Relaxed structures: Fm-3m NaF(100) on P-3m1 SrMg2As2(0001)

5 cells of NaF(100) on 3 of SrMg2As2(0001), with [001] along [11-20]; the film is strained by +0.6% and −3.2% in the plane and +0.7% along its normal. The learned potential PET-MAD placed the film on the substrate, for up to three pairs of terminations. DFT then relaxed up to 6 Å on each side of the interface, with the rest of the substrate held and the rest of the film rigid, and the same atoms of each slab alone.

The interface (18 As, 40 F, 18 Mg, 40 Na and 9 Sr atoms), relaxed in r2SCAN+rVV10:
125
Lattice="4.402 0 0 -2.201 11.4367 0 0 0 53.76" pbc="T T F"
Mg 2.197 1.274 7.459
Mg -0.004 5.087 7.459
Mg 2.197 8.899 7.459
As -0.003 2.544 8.045
As 2.198 6.356 8.045
As -0.003 10.168 8.045
Sr 0.001 0.004 10.056
Sr 2.202 3.816 10.056
Sr 0.001 7.629 10.056
As 2.201 1.271 11.975
As 0 5.083 11.975
As 2.201 8.895 11.975
Mg 0 2.542 12.782
Mg 2.201 6.354 12.782
Mg 0 10.166 12.782
Mg 2.201 1.271 14.68
Mg 0 5.083 14.68
Mg 2.201 8.895 14.68
As 0 2.542 15.487
As 2.201 6.354 15.487
As 0 10.166 15.487
Sr 0 0 17.425
Sr 2.201 3.812 17.425
Sr 0 7.625 17.425
As 2.201 1.271 19.364
As 0 5.083 19.364
As 2.201 8.895 19.364
Mg 0 2.542 20.17
Mg 2.201 6.354 20.17
Mg 0 10.166 20.17
Mg 2.201 1.271 22.069
Mg 0 5.083 22.069
Mg 2.201 8.895 22.069
As 0 2.547 22.902
As 2.201 6.351 22.868
As 0 10.166 22.864
Sr 2.201 3.863 24.823
Sr 0 7.614 24.798
Sr 2.201 11.4 24.808
As 2.201 8.9 26.679
As 2.2 1.203 26.877
As 0 5.121 26.889
Mg -0.001 2.535 27.24
Mg 2.2 6.463 27.548
Mg 0 10.008 27.532
F 0 9.555 29.513
F 2.201 6.817 29.566
Na 2.201 9.416 29.834
Na 0 6.818 29.892
Na 2.202 0.368 30.039
Na 2.203 4.583 30.111
F 0.001 0.184 30.29
Na 0.002 2.438 30.422
F 0.002 4.674 30.413
F 2.203 2.475 30.453
F 0 7.087 32.283
F 2.201 9.243 32.271
Na 2.201 6.998 32.424
Na 0 9.342 32.397
Na 0 0.143 32.493
F 2.201 0.125 32.524
Na 2.202 2.449 32.622
Na 0 4.731 32.566
F 2.201 4.779 32.566
F 0.001 2.431 32.659
F 0 9.292 34.746
F 0 0.124 34.816
Na 2.201 0.154 34.806
Na 2.201 4.739 34.83
F 0 4.764 34.84
Na 0 7.031 34.768
F 2.201 7.041 34.757
Na 2.201 9.305 34.761
Na 0 2.438 34.864
F 2.201 2.446 34.874
Na 0 0.159 37.114
F 2.201 0.159 37.114
F 0 2.446 37.114
Na 2.201 2.446 37.114
Na 0 4.734 37.114
F 2.201 4.734 37.114
F 0 7.021 37.114
Na 2.201 7.021 37.114
Na 0 9.308 37.114
F 2.201 9.308 37.114
F 0 0.159 39.403
Na 2.201 0.159 39.403
Na 0 2.446 39.403
F 2.201 2.446 39.403
F 0 4.734 39.403
Na 2.201 4.734 39.403
Na 0 7.021 39.403
F 2.201 7.021 39.403
F 0 9.308 39.403
Na 2.201 9.308 39.403
Na 0 0.159 41.691
F 2.201 0.159 41.691
F 0 2.446 41.691
Na 2.201 2.446 41.691
Na 0 4.734 41.691
F 2.201 4.734 41.691
F 0 7.021 41.691
Na 2.201 7.021 41.691
Na 0 9.308 41.691
F 2.201 9.308 41.691
F 0.007 0.162 43.989
Na 2.206 0.163 43.996
F 2.208 2.45 43.989
Na 0.005 2.451 43.996
F 0.007 4.737 43.989
Na 2.206 4.738 43.996
Na 0.005 7.026 43.996
F 2.208 7.024 43.989
F 0.007 9.312 43.989
Na 2.206 9.313 43.996
Na 0 0.158 46.279
F 2.202 0.158 46.317
F 0.001 2.446 46.317
Na 2.201 2.445 46.279
Na 0 4.733 46.279
F 2.202 4.733 46.317
F 0.001 7.02 46.317
Na 2.201 7.02 46.279
Na 0 9.307 46.279
F 2.202 9.307 46.317

The strained slab of Fm-3m NaF(100) alone (40 F and 40 Na atoms), relaxed in r2SCAN+rVV10:
80
Lattice="4.402 0 0 -2.201 11.4367 0 0 0 30.24" pbc="T T F"
F -0.005 0.156 7.07
Na 2.196 0.155 7.087
Na -0.006 2.442 7.088
F 2.196 2.442 7.072
F -0.004 4.73 7.071
Na 2.197 4.729 7.088
Na -0.004 7.018 7.086
F 2.197 7.017 7.07
F -0.004 9.305 7.07
Na 2.196 9.306 7.086
Na -0.003 0.154 9.377
F 2.197 0.154 9.382
F -0.005 2.442 9.383
Na 2.196 2.441 9.382
Na -0.005 4.728 9.378
F 2.196 4.729 9.383
F -0.004 7.017 9.382
Na 2.197 7.016 9.377
Na -0.003 9.303 9.379
F 2.198 9.304 9.381
F -0.002 0.156 11.682
Na 2.199 0.155 11.683
Na -0.002 2.443 11.683
F 2.199 2.443 11.683
F -0.002 4.73 11.683
Na 2.199 4.731 11.683
Na -0.001 7.017 11.684
F 2.199 7.018 11.683
F -0.002 9.305 11.682
Na 2.199 9.305 11.681
Na 0 0.156 13.983
F 2.201 0.156 13.983
F 0 2.443 13.983
Na 2.201 2.443 13.983
Na 0 4.73 13.983
F 2.201 4.73 13.983
F 0 7.018 13.983
Na 2.201 7.018 13.983
Na 0 9.305 13.983
F 2.201 9.305 13.983
F 0 0.156 16.272
Na 2.201 0.156 16.272
Na 0 2.443 16.272
F 2.201 2.443 16.272
F 0 4.73 16.272
Na 2.201 4.73 16.272
Na 0 7.018 16.272
F 2.201 7.018 16.272
F 0 9.305 16.272
Na 2.201 9.305 16.272
Na 0 0.156 18.56
F 2.201 0.156 18.56
F 0 2.443 18.56
Na 2.201 2.443 18.56
Na 0 4.73 18.56
F 2.201 4.73 18.56
F 0 7.018 18.56
Na 2.201 7.018 18.56
Na 0 9.305 18.56
F 2.201 9.305 18.56
F 0.007 0.159 20.858
Na 2.206 0.16 20.865
Na 0.005 2.448 20.865
F 2.208 2.446 20.858
F 0.007 4.734 20.858
Na 2.206 4.735 20.865
Na 0.005 7.022 20.865
F 2.208 7.021 20.858
F 0.007 9.308 20.858
Na 2.206 9.31 20.865
Na 0 0.155 23.148
Na 2.201 2.442 23.148
Na 0 4.729 23.148
Na 2.201 7.017 23.148
Na 0 9.304 23.148
F 2.202 0.155 23.186
F 0.001 2.442 23.186
F 2.202 4.73 23.186
F 0.001 7.017 23.186
F 2.202 9.304 23.186
